Relaxed structures from a DFT study of an adlayer of iPr-dad on Si-terminated CoSi2(111)

They can include metastable forms and reference structures, such as a clean host or a free molecule. Learned potentials proposed many of the starting structures, and made any amorphous part.

A slab (C24Co48H48N6Si96), relaxed in rev-vdW-DF2 with the first 72 atoms held:
222
Lattice="13.1029 0 0 -6.5515 11.3475 0 0 0 32.5" pbc="T T F"
Si 4.368 0 6
Si 10.919 0 6
Si 1.092 1.891 6
Si 7.643 1.891 6
Si -2.184 3.783 6
Si 4.368 3.783 6
Si 1.092 5.674 6
Si 7.643 5.674 6
Si -2.184 7.565 6
Si 4.368 7.565 6
Si -5.46 9.456 6
Si 1.092 9.456 6
Co 2.184 0 6.772
Co 8.735 0 6.772
Co -1.092 1.891 6.772
Co 5.46 1.891 6.772
Co 2.184 3.783 6.772
Co 8.735 3.783 6.772
Co -1.092 5.674 6.772
Co 5.459 5.674 6.772
Co -4.368 7.565 6.772
Co 2.184 7.565 6.772
Co -1.092 9.456 6.772
Co 5.459 9.456 6.772
Si 0 0 7.544
Si 6.551 0 7.544
Si 3.276 1.891 7.544
Si 9.827 1.891 7.544
Si 0 3.783 7.544
Si 6.551 3.783 7.544
Si -3.276 5.674 7.544
Si 3.276 5.674 7.544
Si 0 7.565 7.544
Si 6.551 7.565 7.544
Si -3.276 9.456 7.544
Si 3.276 9.456 7.544
Si 2.184 0 9.088
Si 8.735 0 9.088
Si -1.092 1.891 9.088
Si 5.46 1.891 9.088
Si 2.184 3.783 9.088
Si 8.735 3.783 9.088
Si -1.092 5.674 9.088
Si 5.459 5.674 9.088
Si -4.368 7.565 9.088
Si 2.184 7.565 9.088
Si -1.092 9.456 9.088
Si 5.459 9.456 9.088
Co 0 0 9.861
Co 6.551 0 9.861
Co 3.276 1.891 9.861
Co 9.827 1.891 9.861
Co 0 3.783 9.861
Co 6.551 3.783 9.861
Co -3.276 5.674 9.861
Co 3.276 5.674 9.861
Co 0 7.565 9.861
Co 6.551 7.565 9.861
Co -3.276 9.456 9.861
Co 3.276 9.456 9.861
Si 4.368 0 10.633
Si 10.919 0 10.633
Si 1.092 1.891 10.633
Si 7.643 1.891 10.633
Si -2.184 3.783 10.633
Si 4.368 3.783 10.633
Si 1.092 5.674 10.633
Si 7.643 5.674 10.633
Si -2.184 7.565 10.633
Si 4.368 7.565 10.633
Si -5.46 9.456 10.633
Si 1.092 9.456 10.633
Si 0.004 0.019 12.18
Si 6.571 0.024 12.178
Si 3.273 1.895 12.177
Si 9.814 1.894 12.184
Si -0.021 3.789 12.184
Si 6.542 3.764 12.19
Si 3.272 5.656 12.169
Si 9.82 5.675 12.176
Si 6.556 7.545 12.175
Si 0.022 7.561 12.188
Si -3.272 9.45 12.172
Si 3.281 9.458 12.18
Co 10.919 0.004 12.926
Co 10.883 3.788 12.947
Co -2.168 7.567 12.937
Co 4.37 7.552 12.924
Co 1.104 9.477 12.943
Co 7.639 9.454 12.91
Co -2.178 11.344 12.914
Co 1.095 1.92 12.953
Co 7.659 1.905 13.012
Co 4.344 3.771 12.989
Co 1.1 5.652 12.96
Co 7.644 5.65 12.97
Si 2.186 0.005 13.659
Si 5.458 1.88 13.696
Si 12.002 1.903 13.68
Si -1.095 5.673 13.697
Si 5.454 5.659 13.664
Si -4.368 7.564 13.654
Si 2.187 7.561 13.66
Si 5.458 9.449 13.679
Si -1.074 9.465 13.672
Si 8.751 0.006 13.757
Si 2.175 3.785 13.802
Si 8.728 3.792 13.81
Si 10.958 0.002 15.216
Si 10.881 3.819 15.248
Si 4.384 7.514 15.22
Si -2.171 7.574 15.249
Si -5.462 9.467 15.201
Si 1.108 9.498 15.246
Si -2.181 11.314 15.205
Si 1.106 1.897 15.251
Si 7.666 1.875 15.342
Si 4.289 3.752 15.31
Si 1.117 5.638 15.284
Si 7.664 5.668 15.28
Co 2.171 -0.001 15.947
Co 5.463 5.613 15.934
Co -4.358 7.59 15.916
Co 2.192 7.572 15.937
Co 5.444 1.845 15.984
Co -1.082 1.905 15.972
Co -1.093 5.694 15.995
Co 5.464 9.444 15.991
Co -1.064 9.47 15.966
Co 2.272 11.331 16.142
Co 2.156 3.773 16.226
Co 8.753 3.858 16.234
Si 3.322 9.391 16.548
Si 9.904 1.919 16.602
Si -0.097 3.82 16.627
Si 0.026 7.566 16.601
Si 6.554 7.558 16.561
Si -3.273 9.486 16.59
Si 6.542 11.335 16.637
Si 3.302 1.781 16.691
Si 6.459 3.697 16.698
Si 6.56 0.019 16.777
Si -3.183 5.744 16.815
Si 3.246 5.75 16.794
N 2.657 2.791 18.073
N 7.616 4.031 18.072
H 0.791 1.854 18.189
C 2.068 10.725 18.171
H 2.126 9.621 18.378
N 0.691 11.146 18.384
N -3.585 6.346 18.485
H -1.994 7.696 18.505
N 3.431 5.722 18.566
H 8.005 2.069 18.652
C 7.322 5.31 18.663
H 2.878 7.699 18.797
C 1.532 2.228 18.913
C 3.661 3.312 18.947
C 8.229 6.273 18.943
H 9.793 1.069 19.016
H 10.15 3.449 18.973
H 6.309 5.447 19.033
H -1.929 10.501 19.014
H 5.351 7.61 19.123
C 3.046 11.334 19.123
H 2.44 0.266 19.162
H 5.012 0.873 19.167
C 7.997 3.049 19.153
H 0.675 4.217 19.167
C 3.924 4.605 19.206
C -2.614 7.164 19.254
H -1.238 5.489 19.421
C 3.313 6.915 19.438
H 7.855 7.12 19.527
H -0.052 8.746 19.458
H 4.145 2.572 19.583
H -3.925 8.892 19.58
C -1.392 11.236 19.634
C 9.362 3.39 19.741
C 0.085 10.899 19.701
C 1.967 1.047 19.774
C 0.877 3.312 19.761
H 5.986 2.723 19.922
H 4.611 4.791 20.039
C 4.654 7.421 19.955
N 3.63 10.649 20.028
C -1.694 6.251 20.069
C -3.267 8.214 20.149
H 1.074 0.611 20.24
H -0.083 2.939 20.153
H 1.348 6.37 20.208
C 0.323 9.475 20.195
C 6.977 2.998 20.292
H 9.31 4.356 20.26
H 7.126 0.234 20.424
H 1.393 9.291 20.359
H 6.251 10.178 20.386
H 11.406 0.969 20.498
H 9.648 2.633 20.485
H -0.891 6.841 20.534
H 4.479 8.377 20.459
H 2.649 1.348 20.583
H 1.514 3.599 20.611
C 2.346 6.631 20.588
H -2.477 8.817 20.612
H -1.841 11.245 20.638
H 5.121 6.728 20.674
H 6.914 3.962 20.818
H -2.253 5.746 20.872
C 11.063 0.017 20.957
H 7.297 2.242 21.024
H -3.849 7.754 20.964
H 2.707 5.793 21.206
H 2.259 7.514 21.237
H -0.196 9.315 21.154
C 5.732 10.512 21.297
H 5.433 9.621 21.869
H 6.437 11.087 21.917
H 9.405 0.984 22.004
C 10.265 0.334 22.226
H 3.328 10.749 22.667
H 10.901 0.837 22.97

A slab (C24Co48H48N6Si96), relaxed in rev-vdW-DF2 with the first 72 atoms held:
222
Lattice="13.1029 0 0 -6.5515 11.3475 0 0 0 32.5" pbc="T T F"
Si 4.368 0 6
Si 10.919 0 6
Si 1.092 1.891 6
Si 7.643 1.891 6
Si -2.184 3.783 6
Si 4.368 3.783 6
Si 1.092 5.674 6
Si 7.643 5.674 6
Si -2.184 7.565 6
Si 4.368 7.565 6
Si -5.46 9.456 6
Si 1.092 9.456 6
Co 2.184 0 6.772
Co 8.735 0 6.772
Co -1.092 1.891 6.772
Co 5.46 1.891 6.772
Co 2.184 3.783 6.772
Co 8.735 3.783 6.772
Co -1.092 5.674 6.772
Co 5.459 5.674 6.772
Co -4.368 7.565 6.772
Co 2.184 7.565 6.772
Co -1.092 9.456 6.772
Co 5.459 9.456 6.772
Si 0 0 7.544
Si 6.551 0 7.544
Si 3.276 1.891 7.544
Si 9.827 1.891 7.544
Si 0 3.783 7.544
Si 6.551 3.783 7.544
Si -3.276 5.674 7.544
Si 3.276 5.674 7.544
Si 0 7.565 7.544
Si 6.551 7.565 7.544
Si -3.276 9.456 7.544
Si 3.276 9.456 7.544
Si 2.184 0 9.088
Si 8.735 0 9.088
Si -1.092 1.891 9.088
Si 5.46 1.891 9.088
Si 2.184 3.783 9.088
Si 8.735 3.783 9.088
Si -1.092 5.674 9.088
Si 5.459 5.674 9.088
Si -4.368 7.565 9.088
Si 2.184 7.565 9.088
Si -1.092 9.456 9.088
Si 5.459 9.456 9.088
Co 0 0 9.861
Co 6.551 0 9.861
Co 3.276 1.891 9.861
Co 9.827 1.891 9.861
Co 0 3.783 9.861
Co 6.551 3.783 9.861
Co -3.276 5.674 9.861
Co 3.276 5.674 9.861
Co 0 7.565 9.861
Co 6.551 7.565 9.861
Co -3.276 9.456 9.861
Co 3.276 9.456 9.861
Si 4.368 0 10.633
Si 10.919 0 10.633
Si 1.092 1.891 10.633
Si 7.643 1.891 10.633
Si -2.184 3.783 10.633
Si 4.368 3.783 10.633
Si 1.092 5.674 10.633
Si 7.643 5.674 10.633
Si -2.184 7.565 10.633
Si 4.368 7.565 10.633
Si -5.46 9.456 10.633
Si 1.092 9.456 10.633
Si 6.577 0.014 12.175
Si 13.081 0.03 12.181
Si 3.256 1.899 12.17
Si 9.806 1.891 12.176
Si 6.558 3.746 12.201
Si -0.011 3.804 12.185
Si 3.268 5.663 12.17
Si 9.82 5.67 12.171
Si 6.562 7.533 12.175
Si 0.033 7.574 12.185
Si -3.268 9.456 12.167
Si 3.271 9.451 12.168
Co 4.372 0.004 12.909
Co 4.363 7.546 12.917
Co -2.173 7.57 12.916
Co 7.64 9.459 12.888
Co 10.874 0.003 12.967
Co 1.078 1.929 12.966
Co 4.336 3.774 12.958
Co 10.885 3.779 12.95
Co 7.649 5.635 12.968
Co 1.114 5.679 12.983
Co 1.116 9.476 12.964
Co 7.674 1.873 13.065
Si 2.178 0.01 13.636
Si -1.096 5.675 13.635
Si 5.457 9.45 13.594
Si 5.446 1.889 13.655
Si 11.981 1.898 13.674
Si 5.454 5.651 13.655
Si -4.356 7.556 13.658
Si 2.208 7.583 13.743
Si -1.07 9.466 13.652
Si 2.177 3.801 13.798
Si 8.738 3.777 13.816
Si 2.183 11.329 13.849
Si 4.412 7.546 15.22
Si -2.161 7.578 15.226
Si -5.376 9.443 15.171
Si -2.175 11.32 15.187
Si 1.1 1.927 15.258
Si -2.195 3.825 15.254
Si 4.315 3.812 15.272
Si 7.712 5.649 15.282
Si 1.193 5.704 15.316
Si 1.12 9.465 15.273
Si 4.338 11.283 15.278
Si 7.701 1.83 15.399
Co 5.577 9.436 15.834
Co 2.19 0.007 15.924
Co 5.433 1.908 15.925
Co -1.038 5.715 15.88
Co 5.484 5.667 15.927
Co -1.071 9.471 15.928
Co 11.964 1.883 15.958
Co -4.328 7.569 15.952
Co 2.284 7.625 16.066
Co 2.198 3.825 16.232
Co 8.805 3.831 16.229
Co 2.207 11.211 16.366
Si 0.015 0.014 16.501
Si 6.515 3.776 16.536
Si 3.281 1.796 16.62
Si -0.076 3.816 16.558
Si 0.045 7.595 16.607
Si 6.599 7.551 16.56
Si -3.267 9.48 16.589
Si 9.848 1.841 16.748
Si 6.41 0.065 16.764
Si -3.214 5.796 16.791
Si 3.621 9.348 16.849
Si 3.321 5.76 16.895
N 2.742 2.755 18.058
N 9.494 3.011 18.141
H 0.765 2.095 18.24
H 1.299 9.47 18.228
C 1.443 10.566 18.222
N 6.847 0.025 18.463
N -2.742 5.845 18.547
H -2.349 7.89 18.488
H 6.749 9.717 18.521
N 3.796 10.036 18.531
C 2.772 10.99 18.472
H 7.332 4.76 18.676
N 3.686 5.582 18.66
H 4.186 0.029 18.83
H 7.657 2.212 18.765
C 3.873 3.147 18.846
C 10.71 3.456 18.769
C 1.577 2.364 18.936
H 4.025 7.623 18.938
H 9.507 0.592 18.973
C -2.105 4.745 19.058
H 8.341 7.466 19.133
H 11.753 0.101 19.18
H 2.079 0.263 19.211
H 11.361 2.678 19.177
C 8.407 2.897 19.197
H 0.949 4.437 19.166
C 4.214 4.413 19.155
H 1.615 7.157 19.232
H 4.456 2.342 19.299
C -2.613 7.14 19.258
H -1.76 9.775 19.264
H 5.873 8.465 19.41
C 6.13 9.53 19.408
C 7.772 4.242 19.541
C 4.889 10.414 19.458
C 3.72 6.763 19.555
C -1.811 10.819 19.599
H -1.236 4.917 19.695
C 6.146 0.025 19.757
C 1.839 1.147 19.817
C 1.139 3.549 19.787
H 5.042 4.508 19.857
H -0.522 6.953 19.886
C -3.954 7.551 19.873
H 8.518 4.905 19.993
H 6.07 1.083 20.091
C 2.313 7.058 20.077
H -3.907 8.6 20.208
H 0.221 3.287 20.335
H 6.98 4.066 20.287
C -1.513 7.159 20.315
H 6.747 9.732 20.297
H 0.923 0.928 20.389
H 5.734 6.436 20.38
H 2.647 1.331 20.541
H 9.63 1.523 20.465
C 8.915 2.346 20.545
H 1.915 3.802 20.526
H -2.373 10.874 20.544
H 2.305 8.003 20.643
H 0.455 9.537 20.553
H 1.962 6.248 20.737
C 4.703 6.623 20.718
H 8.906 6.923 20.746
H -1.483 8.157 20.772
C 0.362 10.598 20.826
C 4.364 10.454 20.901
H 1.371 10.998 20.982
H 3.44 11.035 20.999
H 8.051 1.992 21.127
H 9.408 3.14 21.123
H -1.708 6.436 21.124
H 4.709 7.554 21.298
H 4.15 9.439 21.265
H 4.404 5.815 21.404
H 5.12 10.905 21.563
H -0.18 10.66 21.781

A slab (C24Co48H48N6Si96), relaxed in rev-vdW-DF2 with the first 72 atoms held:
222
Lattice="13.1029 0 0 -6.5515 11.3475 0 0 0 32.5" pbc="T T F"
Si 4.368 0 6
Si 10.919 0 6
Si 1.092 1.891 6
Si 7.643 1.891 6
Si -2.184 3.783 6
Si 4.368 3.783 6
Si 1.092 5.674 6
Si 7.643 5.674 6
Si -2.184 7.565 6
Si 4.368 7.565 6
Si -5.46 9.456 6
Si 1.092 9.456 6
Co 2.184 0 6.772
Co 8.735 0 6.772
Co -1.092 1.891 6.772
Co 5.46 1.891 6.772
Co 2.184 3.783 6.772
Co 8.735 3.783 6.772
Co -1.092 5.674 6.772
Co 5.459 5.674 6.772
Co -4.368 7.565 6.772
Co 2.184 7.565 6.772
Co -1.092 9.456 6.772
Co 5.459 9.456 6.772
Si 0 0 7.544
Si 6.551 0 7.544
Si 3.276 1.891 7.544
Si 9.827 1.891 7.544
Si 0 3.783 7.544
Si 6.551 3.783 7.544
Si -3.276 5.674 7.544
Si 3.276 5.674 7.544
Si 0 7.565 7.544
Si 6.551 7.565 7.544
Si -3.276 9.456 7.544
Si 3.276 9.456 7.544
Si 2.184 0 9.088
Si 8.735 0 9.088
Si -1.092 1.891 9.088
Si 5.46 1.891 9.088
Si 2.184 3.783 9.088
Si 8.735 3.783 9.088
Si -1.092 5.674 9.088
Si 5.459 5.674 9.088
Si -4.368 7.565 9.088
Si 2.184 7.565 9.088
Si -1.092 9.456 9.088
Si 5.459 9.456 9.088
Co 0 0 9.861
Co 6.551 0 9.861
Co 3.276 1.891 9.861
Co 9.827 1.891 9.861
Co 0 3.783 9.861
Co 6.551 3.783 9.861
Co -3.276 5.674 9.861
Co 3.276 5.674 9.861
Co 0 7.565 9.861
Co 6.551 7.565 9.861
Co -3.276 9.456 9.861
Co 3.276 9.456 9.861
Si 4.368 0 10.633
Si 10.919 0 10.633
Si 1.092 1.891 10.633
Si 7.643 1.891 10.633
Si -2.184 3.783 10.633
Si 4.368 3.783 10.633
Si 1.092 5.674 10.633
Si 7.643 5.674 10.633
Si -2.184 7.565 10.633
Si 4.368 7.565 10.633
Si -5.46 9.456 10.633
Si 1.092 9.456 10.633
Si 0.004 0.008 12.184
Si 6.551 0.015 12.182
Si 3.287 1.879 12.184
Si 9.813 1.896 12.178
Si 0 3.776 12.183
Si 6.534 3.772 12.183
Si 3.275 5.656 12.178
Si 9.826 5.673 12.182
Si 0.006 7.568 12.181
Si 6.558 7.56 12.184
Si -3.261 9.463 12.178
Si 3.272 9.456 12.182
Co 10.911 0.001 12.933
Co 1.105 1.893 12.941
Co 10.913 3.786 12.933
Co 1.087 5.665 12.926
Co 7.638 5.657 12.934
Co -2.171 7.566 12.931
Co 4.376 7.552 12.934
Co -5.451 9.469 12.936
Co 1.087 9.47 12.933
Co 7.635 1.901 12.977
Co 4.359 3.768 12.971
Co -2.171 11.346 12.978
Si -4.366 7.561 13.64
Si 2.183 7.565 13.647
Si 2.2 0.004 13.711
Si 8.728 0.014 13.706
Si -1.089 1.891 13.667
Si 5.457 1.891 13.732
Si 2.185 3.779 13.735
Si 8.731 3.782 13.733
Si -1.091 5.672 13.715
Si 5.454 5.653 13.706
Si -1.084 9.463 13.737
Si 5.461 9.457 13.682
Si 10.889 3.754 15.219
Si 7.599 5.639 15.246
Si 1.125 5.659 15.21
Si -2.179 7.604 15.216
Si 4.373 7.564 15.246
Si 1.088 9.511 15.244
Si 7.639 9.458 15.249
Si 4.372 11.342 15.244
Si 1.144 1.873 15.254
Si 7.655 1.949 15.323
Si 4.313 3.761 15.318
Si -2.132 11.307 15.327
Co -1.069 1.877 15.948
Co 2.186 7.589 15.919
Co 8.718 7.553 15.91
Co 8.741 0.041 16.004
Co 5.461 1.885 16.02
Co 5.422 5.65 16.01
Co -1.092 5.673 16.043
Co 5.46 9.452 15.983
Co -4.328 11.323 16.016
Co 2.132 3.809 16.092
Co 8.775 3.819 16.086
Co -1.07 9.406 16.098
Si -0.074 3.773 16.546
Si -3.25 5.741 16.526
Si 0.053 7.506 16.536
Si 6.544 7.55 16.606
Si 3.272 9.47 16.61
Si -6.538 11.339 16.615
Si 3.248 5.732 16.743
Si -3.294 9.401 16.73
Si 6.568 0.02 16.82
Si 3.297 1.888 16.81
Si 9.876 1.885 16.758
Si 6.535 3.771 16.808
C 1.827 3.507 18.104
C 8.657 4.279 18.105
C -0.63 9.301 18.116
N 2.794 2.459 18.41
H 0.814 3.097 18.392
N 7.275 3.904 18.435
H 8.754 5.363 18.392
H 0.243 8.647 18.401
N -0.216 10.671 18.456
N 10.155 2.397 18.599
N 2.681 5.752 18.601
H 4.706 7.501 18.63
N -3.011 8.87 18.573
H 4.233 11.145 18.57
H 8.554 7.52 18.784
H -5.471 9.867 18.783
C 9.712 3.586 18.881
H 4.688 4.079 18.944
C 1.954 4.732 18.936
H 2.217 7.731 18.922
C -1.764 8.753 18.91
H -0.982 1.905 18.984
H 7.618 1.55 19.062
H -3.252 11.259 19.166
H 4.719 0.933 19.349
H 6.615 5.689 19.342
H 1.716 10.389 19.253
C -4.097 8.299 19.423
C 11.157 1.743 19.494
C 2.771 6.955 19.48
C 10.929 0.238 19.567
H 0.922 0.888 19.648
C 6.694 4.604 19.591
C 4.213 7.435 19.61
C 0.73 10.796 19.579
H 10.157 4.114 19.732
C -5.175 9.341 19.703
C 3.738 0.708 19.783
C 2.832 1.919 19.771
C 5.31 4.044 19.847
H -1.53 8.192 19.821
C 7.44 0.916 19.941
H 1.393 4.774 19.879
H 5.263 11.11 20.015
H 4.215 8.443 20.054
H 7.036 8.833 20.102
H 5.395 2.994 20.156
H 3.503 11.34 20.186
C 1.446 1.583 20.323
H 4.801 6.766 20.255
H 6.527 1.278 20.435
H 3.264 2.695 20.437
H -4.83 10.078 20.442
H 0.827 2.482 20.451
H -2.93 6.81 20.539
H 8.275 1.053 20.644
H 4.803 4.601 20.65
C -3.609 7.658 20.716
H 0.281 8.93 20.659
H 3.878 0.327 20.808
H 8.521 4.955 20.77
H 1.048 6.593 20.802
C 0.294 10.016 20.822
C 11.212 2.344 20.898
H -1.481 3.365 20.919
C 7.539 4.475 20.862
C 2.133 6.773 20.853
H 7.687 3.417 21.127
H -0.706 10.337 21.155
H 1.545 1.11 21.313
H 8.618 7.277 21.258
H 10.215 2.358 21.367
H 2.603 5.949 21.414
H 2.286 7.698 21.427
H -3.103 8.387 21.37
H 11.867 1.717 21.519
H 1.006 10.212 21.641
H 7.014 4.966 21.697

A slab (C32Co48H64N8Si96), relaxed in rev-vdW-DF2 with the first 72 atoms held:
248
Lattice="13.1029 0 0 -6.5515 11.3475 0 0 0 32.5" pbc="T T F"
Si 4.368 0 6
Si 10.919 0 6
Si 1.092 1.891 6
Si 7.643 1.891 6
Si -2.184 3.783 6
Si 4.368 3.783 6
Si 1.092 5.674 6
Si 7.643 5.674 6
Si -2.184 7.565 6
Si 4.368 7.565 6
Si -5.46 9.456 6
Si 1.092 9.456 6
Co 2.184 0 6.772
Co 8.735 0 6.772
Co -1.092 1.891 6.772
Co 5.46 1.891 6.772
Co 2.184 3.783 6.772
Co 8.735 3.783 6.772
Co -1.092 5.674 6.772
Co 5.459 5.674 6.772
Co -4.368 7.565 6.772
Co 2.184 7.565 6.772
Co -1.092 9.456 6.772
Co 5.459 9.456 6.772
Si 0 0 7.544
Si 6.551 0 7.544
Si 3.276 1.891 7.544
Si 9.827 1.891 7.544
Si 0 3.783 7.544
Si 6.551 3.783 7.544
Si -3.276 5.674 7.544
Si 3.276 5.674 7.544
Si 0 7.565 7.544
Si 6.551 7.565 7.544
Si -3.276 9.456 7.544
Si 3.276 9.456 7.544
Si 2.184 0 9.088
Si 8.735 0 9.088
Si -1.092 1.891 9.088
Si 5.46 1.891 9.088
Si 2.184 3.783 9.088
Si 8.735 3.783 9.088
Si -1.092 5.674 9.088
Si 5.459 5.674 9.088
Si -4.368 7.565 9.088
Si 2.184 7.565 9.088
Si -1.092 9.456 9.088
Si 5.459 9.456 9.088
Co 0 0 9.861
Co 6.551 0 9.861
Co 3.276 1.891 9.861
Co 9.827 1.891 9.861
Co 0 3.783 9.861
Co 6.551 3.783 9.861
Co -3.276 5.674 9.861
Co 3.276 5.674 9.861
Co 0 7.565 9.861
Co 6.551 7.565 9.861
Co -3.276 9.456 9.861
Co 3.276 9.456 9.861
Si 4.368 0 10.633
Si 10.919 0 10.633
Si 1.092 1.891 10.633
Si 7.643 1.891 10.633
Si -2.184 3.783 10.633
Si 4.368 3.783 10.633
Si 1.092 5.674 10.633
Si 7.643 5.674 10.633
Si -2.184 7.565 10.633
Si 4.368 7.565 10.633
Si -5.46 9.456 10.633
Si 1.092 9.456 10.633
Si 6.539 0.052 12.177
Si 3.266 1.904 12.167
Si 9.85 1.888 12.186
Si -0.02 3.765 12.178
Si 6.572 3.793 12.168
Si 3.292 5.714 12.176
Si 9.835 5.657 12.18
Si -0.02 7.561 12.169
Si 6.578 7.577 12.198
Si -3.314 9.46 12.183
Si 3.286 9.459 12.161
Si 6.559 11.33 12.174
Co 4.33 0.012 12.935
Co 1.098 1.868 12.948
Co 4.37 3.809 12.895
Co 1.086 5.665 12.908
Co -2.209 7.567 12.916
Co 1.072 9.484 12.877
Co 7.677 1.936 13.01
Co 10.902 3.782 13.02
Co 7.673 5.652 12.965
Co 4.398 7.605 13.009
Co 4.394 11.306 12.981
Co -5.472 9.476 13.053
Si 8.742 0.001 13.617
Si 5.455 1.913 13.616
Si 2.169 7.587 13.572
Si -1.112 9.471 13.642
Si 12.011 1.874 13.662
Si 2.175 3.789 13.653
Si -1.09 5.683 13.714
Si 5.485 5.682 13.656
Si 8.721 7.551 13.736
Si 2.177 0.003 13.796
Si 8.754 3.805 13.863
Si 5.478 9.454 13.867
Si 1.066 9.494 15.14
Si 4.337 0.015 15.221
Si 1.119 1.89 15.226
Si 4.349 3.81 15.159
Si 1.08 5.66 15.209
Si -2.201 7.573 15.179
Si 7.647 5.657 15.296
Si 4.365 11.3 15.295
Si 7.699 1.987 15.356
Si -2.179 3.822 15.352
Si 4.453 7.627 15.373
Si 7.611 9.446 15.388
Co 2.2 7.56 15.806
Co -1.069 1.88 15.926
Co 5.469 1.889 15.862
Co 5.462 5.658 15.922
Co -1.127 9.483 15.949
Co 2.177 11.337 15.872
Co 2.151 3.79 15.965
Co -1.031 5.813 16.046
Co -4.361 7.555 16.048
Co 2.252 0.089 16.306
Co 8.776 3.879 16.366
Co 5.482 9.49 16.387
Si 6.545 0.012 16.548
Si 3.287 5.671 16.54
Si 0.091 7.685 16.451
Si 3.381 2.028 16.56
Si -3.236 9.415 16.63
Si -0.007 0.086 16.667
Si 9.848 1.793 16.74
Si 0.001 3.818 16.733
Si 6.397 3.752 16.718
Si 3.123 9.408 16.665
Si -3.173 5.769 16.768
Si 6.581 7.413 16.949
N -1.715 5.731 17.988
N 1.2 0.254 18.053
H -1.711 3.635 18.248
C -4.237 10.684 18.237
C 7.94 4.122 18.318
C 4.688 9.809 18.348
N 9.478 2.073 18.426
C 9.185 3.462 18.4
C -1.025 4.481 18.395
H -2.419 7.61 18.424
N 3.345 9.368 18.383
N 6.646 3.57 18.463
C 5.909 9.091 18.456
H -4.603 9.678 18.49
H 4.825 10.891 18.539
H 8.015 5.199 18.551
H 4.227 0.386 18.713
H -0.071 1.723 18.686
H 1.857 3.102 18.748
H 3.973 3.697 18.686
H 2.301 6.788 18.685
N 6.16 7.708 18.675
H 6.724 9.745 18.763
H 9.929 4.114 18.864
H 0.339 7.049 18.881
C -1.832 6.852 18.977
C 0.813 1.228 19.127
H -0.542 8.587 19.105
H 1.135 11.281 19.145
C -3.105 11.074 19.15
H 5.731 5.253 19.337
H 2.857 1.818 19.432
H 3.907 6.968 19.392
C -0.517 7.521 19.382
H 1.599 8.964 19.389
H 9.977 0.392 19.499
H 7.187 1.587 19.54
C 1.865 2.265 19.456
C 2.85 7.226 19.53
C 2.671 8.746 19.532
C 9.332 1.27 19.643
C 4.523 3.536 19.624
C 5.877 4.182 19.56
C -0.454 4.226 19.736
H -4.378 8.399 19.731
C 7.884 0.785 19.816
H 4.647 2.457 19.789
H 9.389 6.207 19.846
H 7.299 6.38 19.779
H -0.482 3.141 19.942
C 6.817 7.348 19.964
C -2.688 6.424 20.17
H 6.108 11.125 20.211
C 0.364 0.496 20.399
H 3.928 3.956 20.448
C 7.896 8.311 20.439
N -3.046 10.659 20.357
H 1.721 2.659 20.471
H 2.462 6.773 20.453
H -0.318 7.411 20.454
H 5.293 0.427 20.602
N -0.005 5.017 20.636
H 7.494 9.308 20.647
H 10.882 2.335 20.747
H -2.284 5.545 20.675
H 7.681 0.469 20.852
C 9.836 2.025 20.875
C 6.604 4.014 20.897
H 7.598 4.488 20.904
H 5.024 6.471 20.925
H -2.722 7.245 20.899
C 3.103 9.386 20.858
H 4.188 9.559 20.884
H -5.34 11.33 20.874
H 2.607 10.347 21.023
H -0.019 1.242 21.112
H 6.733 2.947 21.129
H 9.233 2.923 21.075
C 5.834 7.178 21.129
H -0.688 9.427 21.164
C -1.976 11.183 21.208
H 8.319 7.941 21.383
H 5.387 8.143 21.399
H 6.01 4.465 21.703
H 2.471 4.744 21.703
H 2.848 8.724 21.699
H 9.777 1.377 21.764
H 3.395 1.589 21.79
H 0.372 3.326 21.87
C 0.324 4.436 21.933
C -1.228 10.043 21.892
H 6.391 6.82 22.009
C 3.935 0.754 22.256
C 1.672 4.963 22.424
H -1.935 9.399 22.439
H -1.747 4.352 22.628
H 1.626 6.054 22.561
H -0.498 10.446 22.611
H 3.225 0.184 22.875
H 4.714 1.171 22.913
C -0.785 4.79 22.932
H -0.907 5.882 22.995
H 1.938 4.503 23.388
H -0.533 4.408 23.933
